Relaxed structures from a DFT study of Al in place of Zr paired with a vacancy of O at the 180° domain wall on (100) in polar orthorhombic (Pca21) ZrO2

They can include metastable forms and reference structures, such as a clean host or a free molecule. Learned potentials proposed many of the starting structures, and made any amorphous part.

The defect with the wall at one place (AlO127Zr63, charge +1), relaxed in r2SCAN+rVV10:
191
Lattice="5.0826 5.0604 0 -5.0826 5.0604 0 -0.0706 -0.079 42.0612" pbc="T T T"
Zr 0.076 4.957 0.161
Zr 0.075 10.021 0.16
O -2.816 5.825 0.586
O 2.273 5.823 0.586
O -1.259 3.441 1.244
O -1.259 8.5 1.24
O 1.28 3.622 1.35
O 1.28 8.681 1.348
O -0.476 0.792 1.939
O -0.479 5.855 1.935
Zr -2.447 4.928 2.455
Zr 2.638 4.929 2.455
Zr 0.053 2.582 2.79
Zr 0.053 7.643 2.789
O -3.115 6.676 3.248
O 1.967 6.675 3.248
O -1.195 3.969 3.857
O 3.888 3.969 3.856
O -3.742 3.946 4.003
O 1.341 3.945 4.004
O -0.612 1.593 4.544
O -0.611 6.653 4.543
Zr -2.474 2.582 5.085
Zr -2.473 7.642 5.085
Zr 0.069 4.932 5.42
Zr 0.069 9.992 5.421
O -3.159 5.923 5.921
O 1.924 5.923 5.921
O -1.2 3.555 6.475
O -1.2 8.616 6.475
O 1.341 3.563 6.653
O 1.341 8.624 6.653
O -0.623 0.865 7.186
O -0.623 5.925 7.186
Zr -2.474 4.933 7.725
Zr 2.609 4.933 7.725
Zr 0.066 2.578 8.056
Zr 0.066 7.638 8.056
O -3.165 6.647 8.573
O 1.917 6.647 8.573
O -1.201 3.952 9.113
O 3.881 3.952 9.113
O -3.744 3.952 9.294
O 1.339 3.952 9.294
O -0.623 1.587 9.836
O -0.623 6.647 9.836
Zr -2.478 2.579 10.363
Zr -2.478 7.64 10.363
Zr 0.067 4.933 10.695
Zr 0.067 9.994 10.695
O -3.159 5.92 11.216
O 1.923 5.92 11.216
O -1.204 3.563 11.757
O -1.204 8.624 11.757
O 1.337 3.555 11.926
O 1.337 8.615 11.926
O -0.605 0.854 12.501
O -0.605 5.914 12.501
Zr -2.479 4.931 12.999
Zr 2.604 4.931 12.999
Zr 0.07 2.584 13.331
Zr 0.07 7.645 13.331
O -3.122 6.683 13.834
O 1.961 6.683 13.835
O -1.218 3.932 14.409
O 3.864 3.932 14.409
O -3.762 3.987 14.535
O 1.321 3.986 14.535
O -0.5 1.641 15.197
O -0.5 6.701 15.197
Zr -2.49 2.569 15.626
Zr -2.49 7.629 15.625
Zr 0.084 4.914 15.95
Zr 0.084 9.973 15.95
O -2.837 5.777 16.369
O 2.246 5.776 16.368
O 1.234 3.346 17.11
O -1.308 3.669 17.113
O 1.234 8.406 17.109
O -1.308 8.729 17.113
O 0.224 0.715 17.855
O 0.224 5.775 17.855
Zr -2.703 4.912 18.25
Zr 2.38 4.912 18.25
Zr -0.125 2.568 18.574
Zr -0.125 7.628 18.575
O -2.113 6.696 19.033
O 2.969 6.697 19.03
O -3.936 3.981 19.682
O 1.147 3.982 19.685
O -1.396 3.932 19.82
O 3.686 3.932 19.817
O 0.51 1.621 20.389
O 0.51 6.679 20.391
Zr 2.398 2.582 20.871
Zr 2.398 7.64 20.869
Zr -0.132 4.926 21.203
Zr 4.95 4.931 21.201
O -1.999 5.921 21.737
O 3.082 5.918 21.731
O 1.134 3.557 22.297
O 1.135 8.62 22.286
O -1.409 3.563 22.477
O -1.409 8.619 22.467
O 0.555 0.863 23.008
O 0.557 5.92 23.008
Zr -2.677 4.934 23.509
Zr 2.406 4.939 23.509
Zr -0.128 7.637 23.825
Zr -0.133 2.58 23.853
O -1.959 6.624 24.42
O 3.103 6.64 24.409
O -3.943 3.932 24.906
O 1.135 3.956 24.931
O -1.409 3.953 25.145
O 3.671 3.95 25.103
O 0.595 1.571 25.629
O 0.562 6.654 25.65
Zr 2.413 2.58 26.138
Zr 2.397 7.638 26.173
Zr -0.132 4.962 26.501
Zr -0.109 9.963 26.453
O -1.983 5.939 27.113
O 3.17 5.937 27.068
O 1.135 3.59 27.546
O 1.155 8.672 27.551
O -1.419 3.597 27.776
O -1.347 8.548 27.764
O 0.594 0.897 28.216
O 0.629 6.038 28.289
Zr 2.398 4.92 28.746
Zr -2.719 5.005 28.799
Al -0.186 7.565 28.829
Zr -0.223 2.538 29.053
O -1.545 6.593 29.739
O 3.141 6.598 29.722
O 0.957 3.912 30.165
O 0.824 8.335 30.193
O -1.624 3.938 30.384
O 3.47 4.067 30.363
O 0.904 1.278 30.658
Zr 2.469 2.542 31.323
Zr 2.385 7.592 31.468
Zr -0.14 9.908 31.615
Zr -0.247 4.802 31.729
O -1.868 5.965 32.32
O 3.283 5.969 32.262
O 1.125 3.556 32.748
O 1.171 8.706 32.755
O -1.394 3.566 32.936
O -1.386 8.602 32.911
O 0.774 6.151 32.987
O 0.618 0.895 33.414
Zr 2.459 4.924 33.954
Zr -2.691 4.981 34.036
Zr -0.099 2.538 34.34
Zr -0.095 7.647 34.306
O 3.131 6.634 34.834
O -1.895 6.648 34.859
O 1.152 3.968 35.333
O -3.944 3.937 35.378
O 3.71 3.963 35.514
O -1.395 3.942 35.553
O 0.616 6.58 35.961
O 0.622 1.567 36.068
Zr -2.651 2.574 36.626
Zr 2.446 2.598 36.63
Zr -0.118 4.925 36.959
Zr -0.111 9.993 36.975
O -1.962 5.932 37.466
O 3.123 5.918 37.461
O 1.152 3.562 37.996
O 1.148 8.61 37.998
O -1.391 8.612 38.15
O -1.394 3.549 38.157
O 0.533 0.837 38.75
O 0.539 5.915 38.717
Zr -2.638 4.927 39.265
Zr 2.442 4.929 39.264
Zr -0.149 2.58 39.596
Zr -0.146 7.641 39.598
O -2.115 6.722 40.066
O 2.963 6.723 40.062
O -3.865 3.884 40.657
O 1.215 3.885 40.652
O -1.324 4.074 40.764
O 3.759 4.074 40.761
O 0.204 1.682 41.417
O 0.216 6.733 41.408
Zr -2.663 2.543 41.894
Zr 2.416 2.545 41.893

The defect with the wall at one place (AlO127Zr63, charge +1), relaxed in r2SCAN+rVV10:
191
Lattice="5.0826 5.0604 0 -5.0826 5.0604 0 -0.0706 -0.079 42.0612" pbc="T T T"
Zr -4.98 4.956 0.18
Zr 0.103 4.957 0.18
O -2.771 5.823 0.641
O 2.312 5.823 0.641
O -1.232 3.432 1.294
O -1.232 8.493 1.293
O 1.31 3.62 1.403
O 1.309 8.679 1.403
O -0.441 0.783 1.996
O -0.441 5.843 1.996
Zr -2.41 4.923 2.477
Zr 2.673 4.923 2.477
Zr 0.085 2.577 2.808
Zr 0.085 7.637 2.809
O -3.082 6.666 3.309
O 2 6.665 3.311
O -1.161 3.957 3.906
O 3.921 3.957 3.904
O -3.707 3.941 4.059
O 1.375 3.941 4.062
O -0.58 1.586 4.601
O -0.58 6.644 4.603
Zr -2.438 2.572 5.107
Zr -2.438 7.631 5.106
Zr 0.101 4.92 5.443
Zr 0.101 9.986 5.44
O -3.132 5.923 5.988
O 1.948 5.927 5.994
O -1.165 3.553 6.527
O -1.166 8.616 6.517
O 1.378 3.557 6.719
O 1.378 8.613 6.709
O -0.598 0.863 7.241
O -0.599 5.92 7.243
Zr -2.439 4.933 7.75
Zr 2.644 4.928 7.75
Zr 0.101 2.572 8.092
Zr 0.095 7.63 8.065
O -3.141 6.63 8.655
O 1.92 6.613 8.667
O 3.911 3.923 9.143
O -1.166 3.947 9.168
O -3.703 3.942 9.345
O 1.377 3.945 9.387
O -0.632 1.561 9.866
O -0.598 6.645 9.889
Zr -2.446 2.573 10.379
Zr -2.43 7.631 10.415
Zr 0.101 4.956 10.742
Zr 0.076 9.956 10.693
O -3.207 5.933 11.312
O 1.949 5.934 11.359
O -1.167 3.586 11.783
O -1.187 8.667 11.792
O 1.387 3.593 12.02
O 1.314 8.541 12.006
O -0.626 0.894 12.452
O -0.668 6.032 12.528
Zr -2.434 4.913 12.986
Zr 2.69 5.004 13.047
Al 0.147 7.559 13.068
Zr 0.191 2.533 13.29
O -3.179 6.589 13.967
O 1.499 6.585 13.983
O -0.992 3.9 14.403
O -0.861 8.331 14.433
O 1.59 3.932 14.629
O -3.504 4.062 14.607
O -0.96 1.256 14.887
Zr -2.509 2.534 15.564
Zr -2.422 7.583 15.713
Zr 0.098 9.901 15.852
Zr 0.209 4.797 15.966
O -3.336 5.97 16.507
O 1.819 5.965 16.566
O -1.164 3.553 16.983
O -1.211 8.703 16.994
O 1.355 3.564 17.181
O -0.828 6.152 17.212
O 1.346 8.6 17.155
O -0.671 0.896 17.644
Zr -2.5 4.92 18.194
Zr 2.651 4.978 18.279
Zr 0.051 7.64 18.543
Zr 0.055 2.531 18.576
O -3.184 6.621 19.078
O 1.84 6.635 19.105
O 3.903 3.928 19.613
O -1.194 3.959 19.568
O 1.354 3.927 19.804
O -3.751 3.95 19.762
O -0.674 6.563 20.183
O -0.683 1.551 20.291
Zr -2.492 2.589 20.874
Zr -2.475 7.623 20.87
Zr -5.015 4.929 21.21
Zr 0.076 4.92 21.195
O -3.185 5.922 21.706
O 1.899 5.937 21.711
O -1.191 3.553 22.227
O -1.188 8.602 22.229
O 1.348 3.559 22.427
O 1.346 8.621 22.419
O -0.636 5.942 22.918
O -0.627 0.863 22.951
Zr -2.467 4.928 23.511
Zr 2.612 4.926 23.512
Zr 0.082 2.568 23.843
Zr 0.079 7.628 23.846
O -3.15 6.644 24.339
O 1.928 6.642 24.341
O -1.185 3.947 24.873
O 3.896 3.945 24.878
O -3.729 3.947 25.052
O 1.353 3.946 25.056
O -0.591 1.589 25.618
O -0.594 6.643 25.609
Zr -2.46 2.578 26.15
Zr -2.46 7.639 26.151
Zr -4.989 4.927 26.481
Zr 0.094 4.925 26.483
O -3.099 5.885 26.956
O 1.984 5.886 26.957
O -1.193 3.574 27.529
O -1.192 8.633 27.529
O 1.347 3.525 27.665
O 1.347 8.585 27.663
O -0.473 0.808 28.317
O -0.473 5.87 28.315
Zr -2.462 4.938 28.777
Zr 2.621 4.938 28.778
Zr 0.118 2.593 29.103
Zr 0.118 7.654 29.103
O -2.81 6.791 29.492
O 2.274 6.792 29.492
O -1.276 3.838 30.233
O 3.807 3.837 30.234
O -3.818 4.159 30.239
O 1.265 4.159 30.24
O 0.252 1.729 30.98
O 0.252 6.789 30.98
Zr -2.663 2.591 31.402
Zr 2.419 2.591 31.402
Zr -0.091 4.935 31.728
Zr -0.091 9.996 31.728
O -2.082 5.862 32.148
O 3.001 5.861 32.148
O 1.183 3.517 32.815
O 1.183 8.578 32.815
O -1.36 3.57 32.935
O -1.36 8.631 32.935
O 0.54 0.82 33.516
O 0.54 5.881 33.516
Zr -2.647 4.919 34.02
Zr 2.436 4.919 34.02
Zr -0.099 2.574 34.355
Zr -0.099 7.634 34.355
O -1.978 6.655 34.841
O 3.105 6.655 34.841
O -3.911 3.95 35.425
O 1.171 3.95 35.425
O -1.37 3.946 35.581
O 3.712 3.946 35.581
O 0.573 1.59 36.142
O 0.573 6.65 36.142
Zr -2.641 2.574 36.653
Zr 2.441 2.574 36.653
Zr -0.095 4.922 36.992
Zr -0.095 9.982 36.992
O -1.967 5.905 37.502
O 3.115 5.905 37.502
O 1.175 3.553 38.062
O 1.175 8.614 38.062
O -1.372 3.536 38.201
O -1.372 8.596 38.201
O 0.542 0.825 38.81
O 0.542 5.885 38.81
Zr -2.619 4.919 39.285
Zr 2.464 4.919 39.285
Zr -0.121 2.575 39.619
Zr -0.121 7.635 39.619
O -2.093 6.713 40.115
O 2.99 6.713 40.115
O -3.842 3.88 40.712
O 1.241 3.88 40.712
O -1.302 4.064 40.815
O 3.78 4.064 40.815
O 0.241 1.677 41.473
O 0.242 6.737 41.472
Zr -2.635 2.542 41.913
Zr 2.448 2.542 41.914

The defect with the wall at one place (AlO127Zr63, charge +1), relaxed in r2SCAN+rVV10:
191
Lattice="5.0826 5.0604 0 -5.0826 5.0604 0 -0.0706 -0.079 42.0612" pbc="T T T"
Zr 0.073 4.962 0.168
Zr 0.073 10.022 0.168
O -2.813 5.826 0.604
O 2.27 5.826 0.604
O -1.262 3.441 1.26
O -1.262 8.501 1.26
O 1.278 3.623 1.367
O 1.278 8.683 1.367
O -0.478 0.792 1.958
O -0.478 5.852 1.958
Zr -2.447 4.929 2.462
Zr 2.636 4.929 2.462
Zr 0.051 2.583 2.796
Zr 0.051 7.644 2.796
O -3.117 6.675 3.268
O 1.966 6.675 3.268
O -1.197 3.967 3.873
O 3.885 3.967 3.873
O -3.744 3.947 4.022
O 1.339 3.947 4.022
O -0.614 1.594 4.565
O -0.614 6.654 4.565
Zr -2.476 2.58 5.092
Zr -2.476 7.641 5.092
Zr 0.066 4.931 5.428
Zr 0.066 9.992 5.428
O -3.162 5.924 5.942
O 1.92 5.924 5.942
O -1.203 3.557 6.493
O -1.203 8.618 6.492
O 1.338 3.562 6.671
O 1.338 8.622 6.671
O -0.626 0.865 7.207
O -0.626 5.925 7.207
Zr -2.477 4.935 7.732
Zr 2.606 4.935 7.732
Zr 0.061 2.579 8.064
Zr 0.061 7.64 8.063
O -3.17 6.647 8.595
O 1.913 6.647 8.595
O -1.206 3.951 9.131
O 3.876 3.951 9.131
O -3.748 3.954 9.312
O 1.335 3.954 9.312
O -0.627 1.588 9.858
O -0.627 6.649 9.858
Zr -2.482 2.579 10.37
Zr -2.482 7.639 10.37
Zr 0.062 4.933 10.702
Zr 0.062 9.992 10.702
O -3.166 5.921 11.237
O 1.918 5.921 11.237
O -1.21 3.565 11.776
O -1.21 8.626 11.776
O 1.332 3.554 11.944
O 1.331 8.613 11.943
O -0.611 0.854 12.523
O -0.611 5.914 12.523
Zr -2.486 4.933 13.006
Zr 2.598 4.933 13.006
Zr 0.064 2.586 13.338
Zr 0.063 7.647 13.34
O -3.128 6.683 13.856
O 1.953 6.683 13.855
O -1.225 3.933 14.429
O 3.856 3.931 14.428
O -3.769 3.991 14.551
O 1.314 3.988 14.553
O -0.505 1.645 15.215
O -0.508 6.699 15.22
Zr -2.495 2.57 15.63
Zr 2.583 2.569 15.635
Zr 0.076 4.911 15.959
Zr 0.07 9.976 15.959
O -2.845 5.78 16.396
O 2.249 5.776 16.386
O 1.227 3.344 17.135
O -1.316 3.67 17.139
O 1.228 8.406 17.118
O -1.316 8.721 17.131
O 0.204 0.714 17.873
O 0.228 5.771 17.875
Zr -2.709 4.904 18.258
Zr 2.372 4.916 18.259
Zr -0.136 2.567 18.598
Zr -0.127 7.624 18.57
O -2.103 6.676 19.071
O 2.953 6.699 19.066
O -3.938 3.964 19.684
O 1.141 3.991 19.712
O 3.676 3.93 19.82
O -1.404 3.934 19.866
O 0.53 1.608 20.392
O 0.488 6.692 20.415
Zr 2.397 2.583 20.865
Zr 2.378 7.642 20.906
Zr -0.138 4.952 21.237
Zr -0.122 9.956 21.188
O -2.022 5.922 21.815
O 3.127 5.917 21.763
O 1.126 3.573 22.296
O 1.137 8.652 22.307
O -1.429 3.597 22.502
O -1.359 8.548 22.485
O 0.562 0.879 22.956
O 0.61 6.021 23.027
Zr 2.391 4.917 23.475
Zr -2.729 5.012 23.528
Al -0.179 7.572 23.544
Zr -0.225 2.543 23.784
O -1.568 6.605 24.443
O 3.128 6.602 24.439
O 0.959 3.911 24.902
O 0.814 8.324 24.935
O -1.623 3.94 25.113
O 3.469 4.073 25.091
O 0.905 1.276 25.385
Zr 2.473 2.541 26.047
Zr 2.387 7.59 26.195
Zr -0.135 9.904 26.343
Zr -0.24 4.796 26.462
O -1.857 5.968 27.044
O 3.292 5.972 26.989
O 1.132 3.552 27.478
O 1.178 8.704 27.485
O -1.38 8.604 27.643
O -1.389 3.567 27.671
O 0.787 6.149 27.712
O 0.631 0.895 28.137
Zr 2.466 4.925 28.683
Zr -2.686 4.982 28.766
Zr -0.084 7.645 29.032
Zr -0.088 2.535 29.067
O -1.874 6.639 29.59
O 3.151 6.625 29.567
O -3.935 3.934 30.104
O 1.162 3.966 30.059
O -1.387 3.931 30.294
O 3.719 3.954 30.252
O 0.641 6.57 30.674
O 0.651 1.556 30.781
Zr -2.641 2.567 31.36
Zr 2.46 2.594 31.364
Zr -0.107 4.925 31.684
Zr -0.099 9.994 31.7
O -1.929 5.943 32.201
O 3.155 5.929 32.197
O 1.159 3.558 32.716
O 1.156 8.607 32.719
O -1.38 3.566 32.919
O -1.378 8.627 32.911
O 0.601 0.87 33.436
O 0.609 5.949 33.402
Zr -2.643 4.931 34.003
Zr 2.436 4.933 34.002
Zr -0.111 2.572 34.332
Zr -0.108 7.632 34.334
O -1.95 6.642 34.836
O 3.128 6.644 34.834
O -3.927 3.95 35.367
O 1.153 3.952 35.362
O 3.697 3.949 35.55
O -1.385 3.948 35.553
O 0.579 1.583 36.09
O 0.582 6.637 36.082
Zr -2.654 2.582 36.64
Zr 2.428 2.582 36.639
Zr -0.116 4.933 36.976
Zr -0.116 9.994 36.974
O -1.977 5.918 37.474
O 3.106 5.917 37.473
O 1.152 3.563 38.017
O 1.151 8.622 38.017
O -1.395 3.548 38.171
O -1.395 8.608 38.17
O 0.523 0.837 38.768
O 0.524 5.899 38.766
Zr -2.643 4.926 39.273
Zr 2.44 4.926 39.273
Zr -0.15 2.58 39.605
Zr -0.15 7.641 39.605
O -2.122 6.723 40.08
O 2.961 6.723 40.08
O -3.869 3.884 40.675
O 1.214 3.884 40.674
O -1.328 4.073 40.782
O 3.755 4.073 40.781
O 0.205 1.682 41.436
O 0.206 6.742 41.435
Zr -2.666 2.546 41.901
Zr 2.417 2.546 41.901

The defect with the wall at one place (AlO127Zr63, charge +1), relaxed in r2SCAN+rVV10:
191
Lattice="5.0826 5.0604 0 -5.0826 5.0604 0 -0.0706 -0.079 42.0612" pbc="T T T"
Zr 0.075 4.962 0.168
Zr 0.075 10.022 0.168
O -2.811 5.826 0.605
O 2.272 5.826 0.605
O -1.26 3.44 1.26
O -1.26 8.5 1.26
O 1.28 3.623 1.368
O 1.28 8.683 1.368
O -0.477 0.791 1.958
O -0.477 5.851 1.958
Zr -2.445 4.928 2.462
Zr 2.638 4.928 2.462
Zr 0.053 2.582 2.795
Zr 0.052 7.643 2.795
O -3.116 6.673 3.269
O 1.967 6.673 3.269
O -1.195 3.966 3.873
O 3.887 3.965 3.873
O -3.742 3.945 4.023
O 1.341 3.945 4.023
O -0.613 1.591 4.564
O -0.612 6.652 4.564
Zr -2.474 2.578 5.092
Zr -2.474 7.638 5.092
Zr 0.068 4.929 5.427
Zr 0.068 9.99 5.427
O -3.162 5.923 5.943
O 1.921 5.923 5.943
O -1.201 3.555 6.492
O -1.201 8.615 6.492
O 1.341 3.561 6.673
O 1.34 8.621 6.673
O -0.627 0.863 7.205
O -0.627 5.923 7.205
Zr -2.475 4.931 7.732
Zr 2.608 4.932 7.732
Zr 0.063 2.576 8.063
Zr 0.063 7.636 8.062
O -3.173 6.64 8.598
O 1.91 6.64 8.597
O -1.204 3.946 9.129
O 3.879 3.946 9.129
O -3.745 3.948 9.318
O 1.337 3.947 9.318
O -0.633 1.581 9.851
O -0.633 6.641 9.851
Zr -2.48 2.573 10.372
Zr -2.48 7.634 10.371
Zr 0.061 4.93 10.702
Zr 0.061 9.99 10.701
O -3.176 5.925 11.245
O 1.908 5.924 11.244
O -1.207 3.561 11.773
O -1.207 8.622 11.772
O 1.334 3.554 11.959
O 1.333 8.614 11.957
O -0.631 0.862 12.503
O -0.631 5.923 12.503
Zr -2.484 4.931 13.009
Zr 2.6 4.931 13.009
Zr 0.061 2.576 13.341
Zr 0.059 7.638 13.341
O -3.168 6.647 13.886
O 1.913 6.648 13.883
O -1.211 3.942 14.42
O 3.872 3.942 14.42
O -3.754 3.959 14.586
O 1.331 3.954 14.59
O -0.613 1.596 15.168
O -0.614 6.654 15.17
Zr -2.489 2.577 15.642
Zr -2.487 7.636 15.647
Zr 0.063 4.919 15.976
Zr 0.061 9.986 15.98
O -3.132 5.888 16.509
O 1.954 5.887 16.497
O -1.23 3.574 17.077
O -1.229 8.643 17.07
O 1.313 3.517 17.206
O 1.309 8.576 17.19
O -0.515 0.819 17.867
O -0.493 5.852 17.857
Zr -2.49 4.929 18.269
Zr 2.576 4.955 18.274
Zr 0.069 2.604 18.613
Zr 0.057 7.652 18.584
O -2.784 6.785 19.045
O 2.216 6.794 19.052
O -1.319 3.845 19.804
O 3.762 3.86 19.76
O -3.853 4.157 19.753
O 1.227 4.174 19.786
O 0.261 1.732 20.508
O 0.17 6.811 20.516
Zr 2.381 2.615 20.888
Zr 2.342 7.67 20.921
Zr -0.125 9.981 21.197
Zr -0.136 4.968 21.253
O 3.013 5.881 21.695
O -2.134 5.892 21.771
O 1.128 3.545 22.337
O 1.128 8.62 22.343
O -1.427 3.621 22.491
O -1.363 8.579 22.479
O 0.499 0.839 23
O 0.568 6.001 23.043
Zr 2.383 4.924 23.479
Zr -2.748 5.018 23.529
Al -0.18 7.589 23.526
Zr -0.225 2.562 23.788
O -1.616 6.634 24.404
O 3.102 6.625 24.413
O 0.961 3.93 24.916
O 0.801 8.322 24.948
O -1.618 3.949 25.108
O 3.47 4.089 25.091
O 0.88 1.308 25.403
Zr 2.473 2.552 26.042
Zr 2.386 7.598 26.187
Zr -0.137 9.91 26.347
Zr -0.234 4.795 26.474
O -1.859 5.973 27.031
O 3.281 5.976 26.981
O 1.135 3.551 27.488
O 1.181 8.706 27.487
O -1.378 8.611 27.644
O -1.388 3.57 27.672
O 0.779 6.146 27.728
O 0.623 0.893 28.146
Zr 2.467 4.93 28.687
Zr -2.686 4.987 28.765
Zr -0.083 7.652 29.035
Zr -0.086 2.54 29.073
O -1.877 6.646 29.587
O 3.15 6.63 29.568
O -3.932 3.941 30.106
O 1.164 3.973 30.065
O -1.385 3.937 30.294
O 3.721 3.958 30.255
O 0.638 6.579 30.68
O 0.65 1.563 30.786
Zr -2.639 2.572 31.361
Zr 2.462 2.598 31.366
Zr -0.105 4.93 31.685
Zr -0.098 9.999 31.702
O -1.928 5.947 32.202
O 3.156 5.933 32.198
O 1.161 3.561 32.719
O 1.158 8.611 32.721
O -1.379 3.57 32.92
O -1.376 8.631 32.913
O 0.602 0.873 33.439
O 0.61 5.952 33.405
Zr -2.642 4.934 34.004
Zr 2.437 4.937 34.003
Zr -0.109 2.576 34.334
Zr -0.107 7.636 34.336
O -1.949 6.645 34.837
O 3.129 6.647 34.835
O -3.925 3.953 35.369
O 1.155 3.955 35.364
O -1.383 3.951 35.555
O 3.699 3.952 35.551
O 0.58 1.586 36.092
O 0.583 6.64 36.084
Zr -2.652 2.584 36.641
Zr 2.43 2.584 36.64
Zr -0.114 4.935 36.977
Zr -0.114 9.997 36.975
O -1.975 5.92 37.475
O 3.107 5.919 37.474
O 1.154 3.564 38.018
O 1.153 8.624 38.018
O -1.393 3.549 38.172
O -1.393 8.609 38.171
O 0.525 0.839 38.769
O 0.526 5.901 38.767
Zr -2.641 4.927 39.274
Zr 2.442 4.927 39.273
Zr -0.148 2.582 39.605
Zr -0.148 7.643 39.605
O -2.12 6.724 40.081
O 2.963 6.724 40.081
O -3.867 3.885 40.675
O 1.215 3.885 40.675
O -1.326 4.074 40.782
O 3.757 4.074 40.782
O 0.208 1.682 41.437
O 0.208 6.742 41.436
Zr -2.664 2.546 41.901
Zr 2.418 2.546 41.901

The defect with the wall at one place (AlO127Zr63, charge +1), relaxed in r2SCAN+rVV10:
191
Lattice="5.0826 5.0604 0 -5.0826 5.0604 0 -0.0706 -0.079 42.0612" pbc="T T T"
Zr -4.955 4.957 0.158
Zr 0.128 4.957 0.158
O -2.763 5.818 0.596
O 2.32 5.818 0.596
O -1.214 3.433 1.252
O -1.214 8.493 1.252
O 1.326 3.616 1.361
O 1.326 8.676 1.361
O -0.433 0.783 1.949
O -0.433 5.844 1.949
Zr -2.403 4.922 2.452
Zr 2.68 4.922 2.452
Zr 0.092 2.576 2.784
Zr 0.092 7.637 2.784
O -3.079 6.666 3.259
O 2.004 6.666 3.259
O -1.16 3.957 3.865
O 3.922 3.957 3.865
O -3.707 3.937 4.016
O 1.375 3.937 4.016
O -0.581 1.583 4.553
O -0.581 6.644 4.553
Zr -2.444 2.568 5.081
Zr -2.444 7.629 5.081
Zr 0.094 4.92 5.416
Zr 0.094 9.981 5.416
O -3.139 5.916 5.934
O 1.944 5.916 5.934
O -1.178 3.547 6.482
O -1.178 8.608 6.482
O 1.362 3.552 6.667
O 1.362 8.613 6.667
O -0.61 0.855 7.194
O -0.61 5.915 7.194
Zr -2.458 4.925 7.722
Zr 2.625 4.925 7.722
Zr 0.076 2.568 8.051
Zr 0.076 7.628 8.051
O -3.166 6.628 8.589
O 1.917 6.628 8.589
O -1.195 3.936 9.119
O 3.888 3.936 9.118
O -3.736 3.936 9.315
O 1.346 3.937 9.314
O -0.633 1.569 9.837
O -0.633 6.629 9.836
Zr -2.476 2.561 10.363
Zr -2.476 7.621 10.362
Zr 0.06 4.92 10.689
Zr 0.06 9.98 10.689
O -3.187 5.921 11.24
O 1.895 5.922 11.241
O -1.212 3.554 11.76
O -1.212 8.614 11.759
O 1.329 3.549 11.961
O 1.329 8.61 11.963
O -0.654 0.859 12.482
O -0.655 5.919 12.482
Zr -2.494 4.926 13.003
Zr 2.589 4.923 13.002
Zr 0.042 2.566 13.328
Zr 0.041 7.627 13.33
O -3.211 6.621 13.888
O 1.874 6.619 13.892
O -1.231 3.927 14.403
O 3.853 3.928 14.402
O -3.773 3.932 14.613
O 1.312 3.937 14.607
O -0.678 1.563 15.128
O -0.675 6.622 15.126
Zr -2.513 2.555 15.642
Zr 2.57 2.557 15.645
Zr 0.022 4.916 15.966
Zr 0.024 9.982 15.973
O -3.225 5.917 16.534
O 1.84 5.933 16.552
O -1.25 3.556 17.047
O -1.246 8.617 17.041
O 1.289 3.539 17.249
O 1.298 8.608 17.267
O -0.703 0.866 17.776
O -0.701 5.917 17.772
Zr -2.524 4.918 18.285
Zr 2.546 4.92 18.288
Zr -0.012 2.575 18.614
Zr 0.013 7.618 18.607
O -3.278 6.602 19.18
O 1.83 6.601 19.237
O -1.277 3.917 19.698
O 3.818 3.909 19.669
O -3.807 3.913 19.93
O 1.27 3.958 19.878
O -0.729 1.548 20.443
O -0.726 6.613 20.394
Zr 2.523 2.533 20.882
Zr -2.546 2.559 20.965
Zr -0.011 4.957 21.275
Zr 0.005 9.965 21.252
O -3.296 5.888 21.826
O 1.812 5.94 21.963
O -1.276 3.618 22.313
O -1.284 8.623 22.28
O 1.287 3.499 22.413
O 1.212 8.511 22.668
O -0.778 0.864 23.09
O -0.729 6.048 23.082
Zr 2.612 4.76 23.457
Zr -2.535 4.964 23.583
Al 0.012 7.572 23.712
Zr 0.049 2.574 23.838
O -3.184 6.717 24.436
O -1.2 3.904 24.899
O -1.099 8.601 24.887
O 1.354 4.039 24.953
O 1.004 6.707 25.036
O -3.645 4.262 25.218
O -0.511 1.659 25.631
Zr -2.472 2.637 26.141
Zr 2.554 2.623 26.143
Zr 0.214 5.079 26.379
Zr -0.069 9.948 26.395
O -1.64 6.018 26.728
O 2.667 5.699 26.792
O 1.266 3.488 27.496
O -1.224 3.65 27.606
O 1.31 8.46 27.588
O -1.233 8.714 27.659
O 0.78 0.889 27.981
O 0.566 5.869 28.24
Zr -2.51 4.914 28.69
Zr 2.486 4.942 28.749
Zr 0.02 2.584 29.028
Zr 0.004 7.653 29.083
O -1.899 6.663 29.501
O 3.256 6.654 29.461
O -3.799 4.006 30.106
O 1.252 3.952 30.109
O -1.267 3.939 30.255
O 3.806 3.927 30.291
O 0.674 1.574 30.753
O 0.719 6.649 30.798
Zr -2.535 2.597 31.354
Zr 2.525 2.57 31.355
Zr -0.005 4.937 31.691
Zr -0.005 9.994 31.688
O -1.855 5.922 32.172
O 3.222 5.932 32.166
O 1.251 3.551 32.723
O 1.26 8.609 32.727
O -1.284 3.568 32.906
O -1.288 8.629 32.915
O 0.685 0.874 33.425
O 0.673 5.924 33.439
Zr -2.558 4.927 33.997
Zr 2.523 4.929 33.993
Zr -0.024 2.573 34.328
Zr -0.026 7.634 34.327
O -1.878 6.646 34.825
O 3.207 6.646 34.822
O -3.845 3.954 35.364
O 1.239 3.952 35.364
O -1.304 3.948 35.544
O 3.779 3.949 35.547
O 0.653 1.582 36.087
O 0.653 6.645 36.09
Zr -2.578 2.581 36.631
Zr 2.505 2.581 36.631
Zr -0.041 4.934 36.968
Zr -0.042 9.993 36.968
O -1.906 5.914 37.468
O 3.176 5.914 37.467
O 1.222 3.559 38.012
O 1.223 8.619 38.012
O -1.325 3.545 38.163
O -1.325 8.606 38.164
O 0.59 0.834 38.764
O 0.59 5.894 38.765
Zr -2.577 4.922 39.264
Zr 2.505 4.922 39.264
Zr -0.086 2.577 39.595
Zr -0.086 7.637 39.596
O -2.06 6.719 40.074
O 3.023 6.719 40.074
O -3.81 3.881 40.667
O 1.273 3.88 40.667
O -1.269 4.068 40.774
O 3.814 4.068 40.775
O 0.265 1.679 41.43
O 0.265 6.739 41.43
Zr -2.614 2.539 41.89
Zr 2.469 2.539 41.89
